Relaxed structures from a DFT study of the Σ5 (310)[001] symmetric tilt grain boundary in rock-salt TiC

They can include metastable forms and reference structures, such as a clean host or a free molecule. Learned potentials proposed many of the starting structures, and made any amorphous part.

One form of the boundary (72 C and 72 Ti atoms), relaxed in r2SCAN:
144
Lattice="8.6551 0 0 0 6.8425 0 0 0 25.5147" pbc="T T T"
C 1.118 3.47 0.348
Ti 3.309 3.455 0.291
Ti 7.58 3.465 0.288
C 5.445 3.457 0.357
Ti 5.446 1.375 0.904
Ti 1.12 1.381 0.986
C 3.292 1.397 1.019
C 7.603 1.407 1.017
C 1.112 6.155 1.746
Ti 3.275 6.2 1.681
C 5.442 6.192 1.717
Ti 7.611 6.21 1.686
Ti 1.115 4.118 2.265
Ti 5.466 4.25 2.366
C 3.291 4.106 2.501
C 7.604 4.123 2.499
Ti 3.19 2.022 2.913
Ti 7.709 2.052 2.903
C 1.121 2.057 2.989
Ti 1.109 0.03 3.772
C 3.285 0.072 3.822
Ti 5.414 0.118 3.78
C 7.577 0.148 3.783
C 1.229 2.273 4.381
Ti 3.3 4.853 4.361
Ti 7.54 4.943 4.407
C 5.389 4.894 4.458
C 5.357 1.419 5.48
Ti 3.292 1.419 5.593
Ti 7.428 1.37 5.609
C 1.033 5.706 5.599
C 5.868 5.442 5.675
Ti 1.051 3.422 6.217
C 7.573 3.373 6.155
C 3.245 3.461 6.173
Ti 5.37 3.337 6.294
C 1.037 5.409 6.972
C 5.365 5.426 6.986
Ti 3.189 5.391 7.118
Ti 7.546 5.389 7.092
C 3.195 0.642 7.511
C 7.552 0.638 7.523
Ti 1.047 0.605 7.727
Ti 5.366 0.657 7.653
C 1.049 2.67 8.238
Ti 3.201 2.677 8.315
C 5.374 2.694 8.286
Ti 7.555 2.676 8.313
Ti 1.043 4.723 8.992
C 3.213 4.748 8.99
Ti 5.391 4.74 9.027
C 7.536 4.736 9.005
C 1.045 6.813 9.651
Ti 3.224 6.816 9.716
C 5.375 6.816 9.66
Ti 7.527 6.809 9.719
C 3.212 2.014 10.338
C 7.54 2.014 10.34
Ti 1.049 2.018 10.36
Ti 5.375 2.019 10.357
C 1.048 4.057 11.044
Ti 3.206 4.058 11.031
C 5.377 4.06 11.047
Ti 7.541 4.063 11.044
Ti 1.036 6.128 11.703
C 3.211 6.118 11.722
Ti 5.386 6.137 11.708
C 7.539 6.127 11.709
C 1.049 1.331 12.413
Ti 3.212 1.339 12.403
C 5.372 1.336 12.421
Ti 7.539 1.332 12.406
Ti 1.075 3.378 13.046
Ti 5.346 3.387 13.048
C 3.21 3.386 13.114
C 7.537 3.373 13.105
Ti 3.209 5.467 13.661
Ti 7.535 5.462 13.743
C 1.052 5.436 13.774
C 5.363 5.446 13.776
Ti 1.044 0.632 14.443
Ti 5.381 0.643 14.439
C 3.213 0.65 14.474
C 7.543 0.687 14.504
Ti 7.54 2.725 15.022
Ti 3.189 2.592 15.123
C 1.051 2.72 15.256
C 5.365 2.737 15.258
Ti 0.946 4.79 15.661
Ti 5.465 4.821 15.67
C 7.534 4.786 15.747
C 1.078 6.694 16.54
Ti 3.242 6.725 16.537
Ti 7.546 6.813 16.529
C 5.37 6.77 16.579
Ti 5.356 1.989 17.118
C 7.427 4.57 17.139
Ti 1.116 1.9 17.164
C 3.266 1.949 17.215
C 3.298 5.424 18.237
C 7.622 1.137 18.357
C 2.787 1.4 18.433
Ti 5.363 5.423 18.35
Ti 1.228 5.472 18.367
C 5.411 3.381 18.93
C 1.082 3.47 18.912
Ti 7.604 3.42 18.974
Ti 3.285 3.505 19.051
C 3.29 1.416 19.744
C 7.618 1.434 19.729
Ti 1.109 1.453 19.849
Ti 5.466 1.452 19.876
C 1.103 6.205 20.28
C 5.46 6.201 20.268
Ti 3.29 6.186 20.41
Ti 7.608 6.238 20.484
C 3.282 4.148 21.043
C 7.606 4.172 20.996
Ti 1.1 4.166 21.07
Ti 5.454 4.166 21.073
C 5.443 2.094 21.747
Ti 7.612 2.119 21.749
C 1.119 2.106 21.763
Ti 3.264 2.103 21.784
C 3.28 0.026 22.417
C 7.61 0.029 22.409
Ti 1.128 0.034 22.476
Ti 5.431 0.027 22.473
C 1.116 4.828 23.097
Ti 3.281 4.823 23.115
C 5.443 4.828 23.096
Ti 7.606 4.824 23.117
Ti 1.115 2.78 23.802
C 3.278 2.783 23.805
Ti 5.449 2.785 23.788
C 7.607 2.785 23.801
C 1.116 0.715 24.467
Ti 3.269 0.706 24.466
C 5.444 0.724 24.48
Ti 7.619 0.714 24.46
Ti 1.116 5.51 25.163
C 3.283 5.506 25.178
Ti 5.443 5.503 25.16
C 7.606 5.511 25.17

One form of the boundary (72 C and 72 Ti atoms), relaxed in r2SCAN:
144
Lattice="8.6551 0 0 0 6.8425 0 0 0 25.6474" pbc="T T T"
C 1.104 4.321 0.373
Ti 3.27 4.316 0.378
C 5.438 4.322 0.375
Ti 7.602 4.317 0.362
Ti 5.435 2.259 1.044
Ti 1.108 2.253 1.076
C 3.269 2.26 1.064
C 7.603 2.258 1.065
Ti 3.253 0.21 1.702
Ti 7.619 0.205 1.692
C 1.11 0.218 1.751
C 5.436 0.221 1.75
Ti 1.107 4.998 2.386
C 3.266 5.014 2.434
Ti 5.436 4.985 2.372
C 7.604 5.005 2.427
Ti 3.287 2.945 3.081
C 5.438 2.943 3.124
Ti 7.582 2.935 3.074
C 1.105 2.956 3.131
Ti 5.434 0.836 3.673
Ti 1.137 0.879 3.83
C 3.295 0.898 3.886
C 7.59 0.888 3.891
Ti 7.601 5.661 4.345
Ti 3.263 5.683 4.362
C 5.44 5.706 4.446
C 1.09 5.664 4.506
Ti 1.1 3.692 5.063
Ti 5.412 3.764 5.082
C 3.244 3.693 5.159
C 7.594 3.625 5.265
Ti 7.677 1.583 5.763
Ti 3.236 1.695 5.808
C 1.101 1.606 5.888
C 1.46 2.256 7.128
Ti 3.304 4.474 7.145
Ti 7.421 4.606 7.123
C 5.061 2.764 7.189
C 5.36 4.296 7.16
C 3.244 6.63 7.418
C 7.531 6.701 7.406
Ti 1.074 6.753 7.612
Ti 5.347 6.55 7.77
C 5.383 1.856 8.322
C 1.054 1.813 8.443
Ti 3.246 1.825 8.545
Ti 7.516 1.787 8.583
C 7.568 3.854 9.029
C 3.194 3.869 9.114
Ti 1.057 3.859 9.184
Ti 5.381 3.88 9.219
C 1.052 5.943 9.665
C 5.38 5.957 9.724
Ti 3.194 5.914 9.812
Ti 7.57 5.913 9.809
C 7.541 1.142 10.445
Ti 1.074 1.13 10.458
C 3.222 1.134 10.471
Ti 5.364 1.146 10.488
C 1.052 3.217 11.134
Ti 3.223 3.209 11.192
C 5.387 3.207 11.181
Ti 7.545 3.211 11.202
Ti 1.05 5.259 11.841
C 3.216 5.266 11.809
C 7.55 5.267 11.804
Ti 5.387 5.258 11.851
C 1.053 0.464 12.511
Ti 3.216 0.468 12.506
C 5.386 0.469 12.509
Ti 7.549 0.462 12.52
Ti 1.053 2.525 13.186
C 3.217 2.521 13.199
Ti 5.385 2.526 13.201
C 7.551 2.521 13.196
C 1.052 4.585 13.889
Ti 3.22 4.583 13.868
C 5.386 4.583 13.888
Ti 7.547 4.589 13.9
Ti 1.037 6.637 14.516
Ti 5.403 6.632 14.526
C 3.22 6.621 14.574
C 7.545 6.624 14.575
Ti 7.548 1.845 15.21
Ti 3.219 1.858 15.195
C 1.052 1.837 15.251
C 5.389 1.829 15.258
Ti 1.073 3.908 15.898
C 3.217 3.899 15.948
Ti 5.368 3.897 15.905
C 7.551 3.887 15.955
Ti 3.221 6.006 16.497
C 5.36 5.944 16.709
C 1.066 5.954 16.714
Ti 7.518 5.963 16.653
Ti 1.054 1.182 17.168
Ti 5.392 1.16 17.186
C 3.216 1.137 17.27
C 7.565 1.178 17.33
Ti 3.243 3.078 17.906
Ti 7.555 3.151 17.886
C 5.412 3.149 17.982
C 1.061 3.217 18.089
Ti 5.419 5.147 18.632
Ti 0.978 5.26 18.586
C 7.555 5.236 18.712
Ti 1.234 2.237 19.947
Ti 5.351 2.369 19.969
C 3.296 2.547 19.983
C 3.594 4.078 20.013
C 7.195 4.587 19.951
C 1.124 0.141 20.229
C 5.411 0.212 20.242
Ti 7.581 0.089 20.436
Ti 3.308 0.292 20.594
C 3.272 4.987 21.146
C 7.601 5.03 21.266
Ti 5.409 5.018 21.368
Ti 1.139 5.055 21.407
C 1.087 2.989 21.852
C 5.461 2.973 21.937
Ti 3.274 2.962 22.043
Ti 7.598 2.983 22.008
C 3.275 0.885 22.548
C 7.603 0.899 22.489
Ti 1.085 0.929 22.632
Ti 5.461 0.928 22.635
C 1.114 5.701 23.269
Ti 3.291 5.697 23.312
C 5.433 5.708 23.295
Ti 7.581 5.713 23.282
Ti 1.111 3.631 24.025
C 3.268 3.636 24.005
Ti 5.432 3.633 24.016
C 7.603 3.625 23.958
C 1.105 1.576 24.627
C 5.44 1.577 24.632
Ti 3.268 1.585 24.675
Ti 7.605 1.583 24.665
Ti 1.106 6.381 25.343
C 3.269 6.373 25.333
Ti 5.439 6.374 25.329
C 7.602 6.379 25.335

One form of the boundary (72 C and 72 Ti atoms), relaxed in r2SCAN:
144
Lattice="4.3276 6.8425 0 -4.3276 6.8425 0 0 0 25.6596" pbc="T T T"
C -1.076 3.888 0.391
Ti 1.094 3.884 0.38
C -1.077 10.726 0.381
Ti 1.093 10.73 0.388
Ti -1.074 1.835 1.048
C 1.085 1.846 1.09
Ti -1.077 8.68 1.051
C 1.09 8.689 1.093
Ti -3.238 6.63 1.699
C -1.073 6.625 1.722
Ti 1.082 6.63 1.702
C 3.252 6.64 1.757
Ti -1.08 4.569 2.408
C 1.087 4.557 2.435
Ti -1.079 11.39 2.422
C 1.095 11.405 2.432
Ti 1.077 2.49 3.083
Ti 1.094 9.334 3.09
C -1.077 2.536 3.241
C -1.072 9.369 3.185
Ti -1.074 7.307 3.684
Ti 3.248 7.277 3.704
C -3.279 7.29 3.805
C 1.095 7.279 3.829
Ti -3.233 5.237 4.324
Ti 1.123 5.218 4.328
C 3.269 5.212 4.434
C -1.064 5.278 4.581
Ti -1.078 3.28 5.186
Ti -1.081 10.027 5.22
C 1.057 3.243 5.498
C 1.101 10.091 5.495
C -1.49 6.17 5.692
C 2.952 5.647 5.758
C -1.096 7.686 5.755
Ti -3.121 7.951 5.758
Ti 0.994 7.963 5.768
C -1.069 11.857 7.019
Ti 1.2 5.019 7.119
Ti 1.03 11.935 7.108
C -3.294 7.106 7.7
C 1.065 7.065 7.679
Ti 3.232 7.119 7.833
Ti -1.091 7.197 7.833
C -1.095 2.277 8.388
C -1.084 9.094 8.47
Ti 1.088 9.101 8.543
Ti 1.051 2.251 8.553
C 1.062 4.31 9.021
C 1.101 11.166 9.001
Ti -1.087 11.142 9.09
Ti -1.089 4.26 9.221
Ti -3.242 6.364 9.825
C -1.09 6.356 9.777
Ti 1.055 6.36 9.818
C 3.236 6.385 9.77
C -3.255 8.429 10.475
Ti -1.089 8.427 10.52
C 1.073 8.434 10.469
Ti 3.234 8.401 10.53
C -1.091 3.641 11.145
Ti 1.091 3.629 11.206
C -1.089 10.487 11.154
Ti 1.06 10.473 11.206
C -3.256 5.681 11.843
C 1.075 5.681 11.835
Ti 3.238 5.673 11.83
Ti -1.089 5.683 11.854
Ti -3.253 7.737 12.535
C -1.089 7.74 12.532
Ti 1.073 7.738 12.526
C 3.24 7.745 12.523
Ti -1.093 2.955 13.217
C 1.077 2.959 13.21
Ti -1.094 9.801 13.21
C 1.076 9.797 13.221
C -1.09 4.996 13.922
Ti 1.077 5.005 13.881
C -1.085 11.839 13.92
Ti 1.074 11.85 13.878
Ti -1.082 7.055 14.532
Ti 3.238 7.055 14.529
C -3.252 7.045 14.587
C 1.073 7.06 14.552
Ti 1.08 9.116 15.238
C -1.095 2.28 15.261
Ti 1.079 2.295 15.252
C -1.087 9.128 15.265
Ti -1.094 4.351 15.919
Ti -1.077 11.195 15.913
C 1.072 4.316 16.015
C 1.077 11.148 16.071
Ti -3.248 6.408 16.534
Ti 1.074 6.378 16.514
C 3.279 6.395 16.635
C -1.095 6.406 16.659
Ti 3.233 8.448 17.154
Ti -1.123 8.467 17.158
C -3.269 8.473 17.264
C 1.064 8.407 17.411
Ti 1.081 3.658 18.05
Ti 1.078 10.405 18.016
C -1.101 3.594 18.325
C -1.057 10.442 18.328
C 1.49 7.515 18.522
Ti -0.994 5.722 18.598
Ti 3.121 5.734 18.588
C 1.096 5.999 18.585
C -2.952 8.038 18.588
C 1.069 1.828 19.848
Ti -1.03 1.75 19.938
Ti -1.2 8.666 19.949
C -1.065 6.62 20.509
C 3.294 6.579 20.53
Ti 1.091 6.488 20.663
Ti -3.232 6.566 20.663
C 1.095 11.408 21.218
C 1.084 4.591 21.299
Ti -1.088 4.584 21.373
Ti -1.051 11.434 21.383
C -1.101 2.519 21.83
Ti 1.087 2.543 21.92
C -1.062 9.375 21.85
Ti 1.089 9.425 22.051
C -3.236 7.3 22.6
Ti -1.055 7.325 22.648
C 1.09 7.329 22.607
Ti 3.242 7.321 22.655
C -1.073 5.251 23.299
C 3.255 5.256 23.305
Ti -3.234 5.284 23.359
Ti 1.089 5.258 23.35
Ti -1.06 3.212 24.035
C 1.089 3.197 23.983
C 1.091 10.044 23.975
Ti -1.091 10.056 24.036
Ti -3.238 8.012 24.66
C -1.075 8.004 24.665
Ti 1.089 8.002 24.684
C 3.256 8.004 24.672
C -3.24 5.94 25.353
Ti -1.073 5.947 25.356
C 1.089 5.945 25.362
Ti 3.253 5.948 25.365

One form of the boundary (36 C and 36 Ti atoms), relaxed in r2SCAN:
72
Lattice="4.3276 0 0 0 6.8425 0 0 0 25.4895" pbc="T T T"
Ti 3.226 3.917 0.343
C 1.068 3.924 0.352
Ti 1.065 1.882 1.039
C 3.23 1.884 1.063
C 1.063 6.685 1.724
Ti 3.23 6.676 1.661
Ti 1.077 4.583 2.382
C 3.225 4.598 2.392
Ti 3.232 2.542 3.083
C 1.059 2.559 3.17
Ti 1.058 0.486 3.679
C 3.238 0.493 3.829
Ti 3.217 5.274 4.263
C 1.044 5.28 4.387
Ti 1.051 3.371 5.244
C 3.24 3.265 5.385
Ti 3.129 1.206 5.722
C 1.473 5.658 5.711
C 1.072 4.993 6.916
Ti 3.243 5.006 7.043
C 3.278 0.206 7.587
Ti 1.087 0.212 7.741
C 1.1 2.205 8.266
Ti 3.267 2.187 8.449
C 3.259 4.262 8.937
Ti 1.108 4.252 8.967
C 1.098 6.337 9.671
Ti 3.265 6.323 9.736
Ti 1.102 1.537 10.416
C 3.265 1.548 10.362
C 1.102 3.597 11.04
Ti 3.261 3.596 11.076
Ti 1.098 5.632 11.727
C 3.265 5.64 11.725
C 1.098 0.859 12.416
Ti 3.264 0.857 12.429
Ti 1.101 2.926 13.088
C 3.26 2.918 13.097
C 1.098 4.959 13.808
Ti 3.263 4.96 13.784
Ti 1.097 0.167 14.405
C 3.264 0.158 14.469
C 1.102 2.245 15.136
Ti 3.251 2.26 15.127
Ti 1.095 4.301 15.828
C 3.269 4.283 15.915
Ti 3.269 6.357 16.423
C 1.09 6.349 16.574
Ti 1.111 1.569 17.008
C 3.283 1.563 17.132
Ti 3.277 3.471 17.988
C 1.087 3.577 18.129
C 2.855 1.185 18.456
Ti 1.199 5.637 18.467
C 3.256 1.85 19.661
Ti 1.084 1.836 19.788
C 1.049 6.636 20.332
Ti 3.241 6.63 20.486
C 3.227 4.638 21.011
Ti 1.06 4.655 21.194
C 1.068 2.58 21.682
Ti 3.219 2.59 21.711
C 3.229 0.506 22.416
Ti 1.062 0.52 22.481
C 1.062 5.294 23.107
Ti 3.225 5.305 23.16
Ti 1.067 3.246 23.821
C 3.225 3.246 23.785
C 1.062 1.202 24.469
Ti 3.229 1.211 24.472
Ti 1.063 5.986 25.173
C 3.23 5.983 25.16

One form of the boundary (36 C and 36 Ti atoms), relaxed in r2SCAN:
72
Lattice="4.3276 0 0 0 6.8425 0 0 0 25.4897" pbc="T T T"
C 1.102 4.624 0.333
Ti 3.262 4.632 0.336
Ti 1.101 2.565 1.037
C 3.262 2.562 1.024
C 1.096 0.503 1.705
Ti 3.265 0.496 1.696
Ti 1.099 5.304 2.392
C 3.262 5.305 2.416
Ti 3.261 3.255 3.014
C 1.1 3.264 3.077
Ti 1.087 1.162 3.735
C 3.266 1.176 3.744
Ti 3.259 5.963 4.436
C 1.105 5.981 4.523
Ti 1.106 3.907 5.031
C 3.254 3.914 5.182
Ti 3.275 1.852 5.616
C 1.12 1.859 5.74
Ti 1.113 6.793 6.596
C 3.251 6.687 6.737
C 0.691 2.236 7.064
Ti 3.363 4.627 7.075
C 1.092 1.571 8.269
Ti 3.248 1.585 8.396
C 3.213 3.627 8.94
Ti 1.077 3.633 9.094
C 1.063 5.626 9.619
Ti 3.224 5.609 9.802
Ti 1.056 0.831 10.32
C 3.232 0.841 10.29
C 1.065 2.915 11.024
Ti 3.226 2.901 11.089
C 3.226 4.969 11.715
Ti 1.061 4.958 11.769
C 1.061 0.175 12.393
Ti 3.231 0.175 12.429
Ti 1.065 2.21 13.08
C 3.226 2.219 13.078
C 1.066 4.28 13.769
Ti 3.227 4.278 13.781
Ti 1.062 6.347 14.441
C 3.231 6.339 14.45
Ti 3.228 1.539 15.137
C 1.066 1.537 15.161
Ti 1.066 3.588 15.758
C 3.227 3.579 15.822
C 1.061 5.666 16.489
Ti 3.24 5.681 16.48
Ti 1.068 0.879 17.181
C 3.222 0.862 17.268
Ti 3.222 2.935 17.776
C 1.074 2.928 17.927
Ti 1.053 4.99 18.361
C 3.208 4.984 18.485
Ti 3.215 0.05 19.341
C 1.076 0.156 19.482
Ti 0.965 2.215 19.82
C 3.636 4.606 19.809
C 3.236 5.271 21.014
Ti 1.079 5.258 21.141
C 1.115 3.215 21.685
Ti 3.251 3.209 21.839
C 3.264 1.216 22.364
Ti 1.104 1.234 22.547
C 1.096 6.001 23.035
Ti 3.272 6.012 23.064
Ti 1.102 3.941 23.834
C 3.262 3.927 23.769
C 1.102 1.873 24.46
Ti 3.266 1.884 24.513
C 3.266 6.667 25.138
Ti 1.097 6.668 25.174

One form of the boundary (36 C and 36 Ti atoms), relaxed in r2SCAN:
72
Lattice="4.3276 0 0 0 6.8425 0 0 0 25.379" pbc="T T T"
Ti 1.082 3.425 0.266
C 3.246 3.433 0.354
Ti 3.246 1.34 1.009
C 1.082 1.362 1.007
Ti 1.082 6.134 1.686
C 3.246 6.131 1.738
Ti 3.246 4.067 2.28
C 1.082 4.111 2.531
Ti 1.082 2.007 2.893
C 3.246 2.037 3.025
Ti 3.246 0.036 3.715
C 1.082 0.063 3.787
C 3.246 2.193 4.434
Ti 1.082 4.931 4.416
Ti 1.082 1.509 5.524
C 3.246 5.614 5.506
C 1.082 3.484 6.153
Ti 3.246 3.457 6.225
C 3.246 5.458 6.915
Ti 1.082 5.428 7.047
C 1.082 0.689 7.409
Ti 3.246 0.645 7.66
C 3.246 2.71 8.202
Ti 1.082 2.713 8.254
C 1.082 4.783 8.933
Ti 3.246 4.762 8.932
C 3.246 0.012 9.586
Ti 1.082 0.004 9.674
C 1.082 2.049 10.277
Ti 3.246 2.053 10.289
Ti 1.082 4.103 10.972
C 3.246 4.099 10.987
C 1.082 6.165 11.642
Ti 3.246 6.161 11.658
Ti 1.082 1.368 12.341
C 3.246 1.372 12.353
C 1.082 3.409 13.044
Ti 3.246 3.417 12.955
Ti 1.082 5.502 13.698
C 3.246 5.48 13.696
C 1.082 0.711 14.428
Ti 3.246 0.708 14.376
Ti 1.082 2.776 14.97
C 3.246 2.732 15.22
Ti 3.246 4.836 15.583
C 1.082 4.806 15.715
Ti 1.082 6.807 16.404
C 3.246 6.78 16.477
Ti 3.246 1.912 17.105
C 1.082 4.65 17.124
C 1.082 1.228 18.195
Ti 3.246 5.333 18.214
C 3.246 3.359 18.843
Ti 1.082 3.386 18.915
C 1.082 1.384 19.605
Ti 3.246 1.415 19.736
C 3.246 6.153 20.099
Ti 1.082 6.197 20.349
C 1.082 4.133 20.891
Ti 3.246 4.129 20.943
Ti 1.082 2.081 21.621
C 3.246 2.059 21.623
C 1.082 6.83 22.276
Ti 3.246 6.839 22.364
Ti 1.082 4.789 22.978
C 3.246 4.793 22.966
C 1.082 2.744 23.677
Ti 3.246 2.739 23.661
Ti 1.082 0.682 24.347
C 3.246 0.678 24.332
C 1.082 5.471 25.042
Ti 3.246 5.475 25.03

One form of the boundary (72 C and 72 Ti atoms), relaxed in r2SCAN:
144
Lattice="4.3276 6.8425 0 -4.3276 6.8425 0 0 0 25.5015" pbc="T T T"
C -1.082 3.935 0.341
Ti 1.081 3.922 0.329
C -1.082 10.775 0.34
Ti 1.083 10.773 0.338
Ti -1.082 1.891 1.027
C 1.082 1.898 1.05
Ti -1.082 8.733 1.029
C 1.082 8.732 1.054
Ti 1.082 6.688 1.642
Ti -3.246 6.682 1.656
C -1.082 6.694 1.714
C 3.246 6.694 1.715
Ti -1.103 4.593 2.373
C 1.082 4.616 2.393
Ti -1.061 11.436 2.372
C 1.082 11.445 2.369
Ti 1.082 2.535 3.072
Ti 1.082 9.407 3.07
C -1.081 2.567 3.159
C -1.083 9.41 3.158
Ti -1.078 7.339 3.669
Ti 3.241 7.339 3.666
C -3.246 7.351 3.795
C 1.082 7.335 3.857
Ti 1.082 5.261 4.227
Ti -3.246 5.302 4.288
C -1.07 5.284 4.372
C 3.233 5.284 4.372
Ti -1.069 3.367 5.221
Ti -1.095 10.208 5.22
C 1.082 10.122 5.339
C 1.082 3.281 5.387
C -1.454 5.643 5.703
Ti -3.245 7.996 5.716
Ti 1.083 8.13 5.716
C -0.707 12.477 5.703
C -1.078 4.98 6.909
C -1.086 11.821 6.909
Ti 1.083 11.879 7.007
Ti 1.081 4.956 7.067
C 1.082 7.017 7.515
C -3.246 7.059 7.625
Ti -1.082 7.052 7.729
Ti 3.246 7.051 7.731
C -1.09 2.198 8.26
C -1.073 9.039 8.261
Ti 1.082 2.175 8.448
Ti 1.082 9.022 8.448
C 1.082 4.261 8.922
C 1.082 11.089 8.945
Ti -1.108 4.244 8.96
Ti -1.056 11.087 8.961
Ti -3.246 6.316 9.726
C -1.079 6.329 9.663
Ti 1.082 6.312 9.737
C 3.243 6.328 9.662
C -3.246 8.384 10.361
Ti -1.08 8.371 10.409
C 1.082 8.379 10.355
Ti 3.244 8.369 10.412
C -1.082 3.588 11.035
C -1.081 10.428 11.037
Ti 1.081 3.584 11.077
Ti 1.083 10.432 11.068
C -3.246 5.633 11.723
Ti -1.083 5.622 11.719
C 1.082 5.63 11.715
Ti 3.247 5.625 11.724
Ti -3.245 7.687 12.422
C -1.081 7.692 12.415
Ti 1.081 7.691 12.425
C 3.245 7.691 12.408
Ti -1.083 2.912 13.089
C 1.082 2.91 13.091
Ti -1.081 9.763 13.079
C 1.082 9.75 13.092
C -1.082 4.953 13.805
Ti 1.082 4.952 13.779
C -1.082 11.787 13.801
Ti 1.082 11.794 13.777
Ti -1.082 6.997 14.393
Ti 3.246 7.003 14.406
C -3.246 6.991 14.465
C 1.082 6.991 14.465
C -1.082 2.24 15.12
Ti 1.061 2.249 15.123
C -1.082 9.069 15.144
Ti 1.103 9.092 15.124
Ti -1.082 4.278 15.821
Ti -1.082 11.15 15.822
C 1.083 4.275 15.909
C 1.081 11.118 15.91
Ti -3.241 6.346 16.417
Ti 1.078 6.346 16.419
C 3.246 6.334 16.546
C -1.082 6.349 16.607
Ti -1.082 8.424 16.977
Ti 3.246 8.383 17.039
C -3.233 8.401 17.122
C 1.07 8.401 17.122
Ti 1.095 3.477 17.971
Ti 1.069 10.317 17.971
C -1.082 3.563 18.089
C -1.082 10.404 18.137
C 0.707 1.208 18.454
Ti -1.083 5.555 18.467
Ti 3.245 5.689 18.466
C 1.454 8.042 18.454
C 1.086 1.864 19.66
C 1.078 8.705 19.66
Ti -1.083 1.806 19.758
Ti -1.081 8.729 19.818
C -1.082 6.668 20.266
C 3.246 6.626 20.376
Ti -3.246 6.634 20.482
Ti 1.082 6.633 20.48
C 1.073 4.646 21.012
C 1.09 11.487 21.01
Ti -1.082 4.663 21.199
Ti -1.082 11.51 21.199
C -1.082 2.596 21.696
Ti 1.056 2.598 21.712
C -1.082 9.424 21.672
Ti 1.108 9.441 21.711
C -3.243 7.357 22.412
C 1.079 7.356 22.414
Ti -1.082 7.373 22.488
Ti 3.246 7.369 22.476
C -1.082 5.306 23.106
C 3.246 5.301 23.111
Ti -3.244 5.316 23.163
Ti 1.08 5.314 23.16
Ti -1.083 3.253 23.819
C 1.081 3.257 23.788
Ti -1.081 10.101 23.828
C 1.082 10.097 23.785
Ti -3.247 8.06 24.475
C -1.082 8.055 24.465
Ti 1.083 8.063 24.47
C 3.246 8.052 24.473
C -3.245 5.994 25.158
Ti -1.081 5.994 25.176
C 1.081 5.993 25.165
Ti 3.245 5.998 25.173

The cleaved cell (72 C and 72 Ti atoms, net moment 0.5 μB), relaxed in r2SCAN with forces of up to 0.12 eV/Å left:
144
Lattice="4.3276 6.8425 0 -4.3276 6.8425 0 0 0 38.6596" pbc="T T F"
Ti -3.263 5.175 7.142
Ti 1.065 5.176 7.138
C -3.262 7.033 7.614
C 1.066 7.032 7.613
Ti -1.099 7.129 7.843
Ti 3.229 7.13 7.843
C -1.097 2.225 8.337
C -1.098 9.068 8.336
Ti 1.065 2.204 8.495
Ti 1.065 9.049 8.492
C 1.066 4.302 8.914
C 1.066 11.143 8.919
Ti -1.099 4.246 9.112
Ti -1.1 11.089 9.113
C -1.098 6.356 9.725
C 3.229 6.356 9.725
Ti -3.263 6.342 9.814
Ti 1.065 6.343 9.811
C -3.262 8.409 10.415
C 1.065 8.41 10.411
Ti -1.098 8.393 10.488
Ti 3.23 8.393 10.487
C -1.099 3.622 11.081
C -1.098 10.465 11.08
Ti 1.065 3.602 11.157
Ti 1.064 10.446 11.157
C -3.262 5.662 11.788
Ti -1.097 5.657 11.799
C 1.066 5.66 11.78
Ti 3.229 5.658 11.799
Ti -3.261 7.717 12.494
C -1.098 7.725 12.476
Ti 1.066 7.72 12.486
C 3.233 7.726 12.475
Ti -1.101 2.937 13.159
C 1.069 2.939 13.155
Ti -1.104 9.782 13.161
C 1.068 9.777 13.166
Ti 1.067 4.982 13.831
Ti 1.068 11.827 13.828
C -1.098 4.977 13.868
C -1.094 11.819 13.866
C -3.26 7.026 14.533
Ti -1.09 7.037 14.477
C 1.065 7.041 14.498
Ti 3.23 7.034 14.478
C -1.102 2.261 15.209
Ti 1.071 2.275 15.197
C -1.093 9.109 15.209
Ti 1.072 9.099 15.182
Ti -1.101 4.332 15.86
Ti -1.084 11.174 15.859
C 1.064 4.295 15.963
C 1.07 11.129 16.015
Ti -3.255 6.386 16.479
Ti 1.066 6.357 16.46
C -1.102 6.385 16.607
C 3.272 6.376 16.581
Ti -1.13 8.445 17.102
Ti 3.221 8.427 17.095
C -3.279 8.448 17.216
C 1.053 8.386 17.368
Ti 1.076 3.634 17.991
Ti 1.072 10.388 17.961
C -1.106 3.573 18.276
C -1.063 10.425 18.274
Ti -1 5.7 18.544
Ti 3.115 5.714 18.533
C 1.092 5.98 18.534
C 1.496 7.493 18.471
C -2.922 8.032 18.537
C 1.069 1.793 19.802
Ti -1.03 1.722 19.893
Ti -1.201 8.638 19.904
C 3.295 6.55 20.475
C -1.065 6.589 20.457
Ti -3.231 6.532 20.615
Ti 1.09 6.455 20.614
C 1.086 4.561 21.25
C 1.098 11.378 21.174
Ti -1.089 4.554 21.328
Ti -1.05 11.402 21.334
C -1.099 2.488 21.782
C -1.058 9.346 21.807
Ti 1.088 2.512 21.875
Ti 1.088 9.394 22.004
C -3.235 7.269 22.548
Ti -1.054 7.297 22.603
C 1.092 7.299 22.556
Ti 3.243 7.291 22.606
C -1.071 5.223 23.25
Ti 1.091 5.225 23.301
C 3.256 5.226 23.254
Ti -3.232 5.255 23.312
C 1.09 3.171 23.939
C 1.093 10.017 23.936
Ti -1.061 3.178 23.985
Ti -1.089 10.023 23.985
Ti -3.236 7.977 24.618
C -1.073 7.971 24.612
Ti 1.092 7.965 24.635
C 3.257 7.972 24.613
C -3.235 5.909 25.302
Ti -1.073 5.921 25.308
C 1.092 5.915 25.314
Ti 3.256 5.923 25.307
C -1.073 3.865 26.01
Ti 1.091 3.85 25.979
C -1.07 10.709 26.01
Ti 1.094 10.704 25.988
Ti -1.074 1.8 26.655
C 1.091 1.807 26.672
Ti -1.071 8.641 26.653
C 1.093 8.649 26.684
Ti -3.236 6.586 27.349
Ti 1.096 6.585 27.333
C -1.069 6.577 27.357
C 3.255 6.574 27.365
Ti -1.081 4.527 27.976
Ti -1.064 11.361 27.961
C 1.091 4.546 28.103
C 1.094 11.394 28.123
Ti 1.091 2.474 28.664
Ti 1.091 9.343 28.672
C -1.066 9.361 28.75
C -1.077 2.515 28.757
Ti -1.047 7.322 29.276
Ti 3.252 7.327 29.283
C -3.251 7.28 29.381
C 1.085 7.258 29.455
Ti 1.09 5.099 30.047
Ti -3.192 5.173 30.138
C -1.047 5.289 30.494
C 3.252 5.278 30.608
Ti -1.06 3.075 30.729
Ti -1.102 9.903 30.739
C 1.094 3.087 30.823
C 1.093 9.934 30.859
C -1.468 6.424 31.265
C 3.293 6.453 31.311
Ti -3.213 7.937 31.273
Ti 1.078 8.035 31.301
C -1.083 7.775 31.458
C 3.259 7.793 31.522
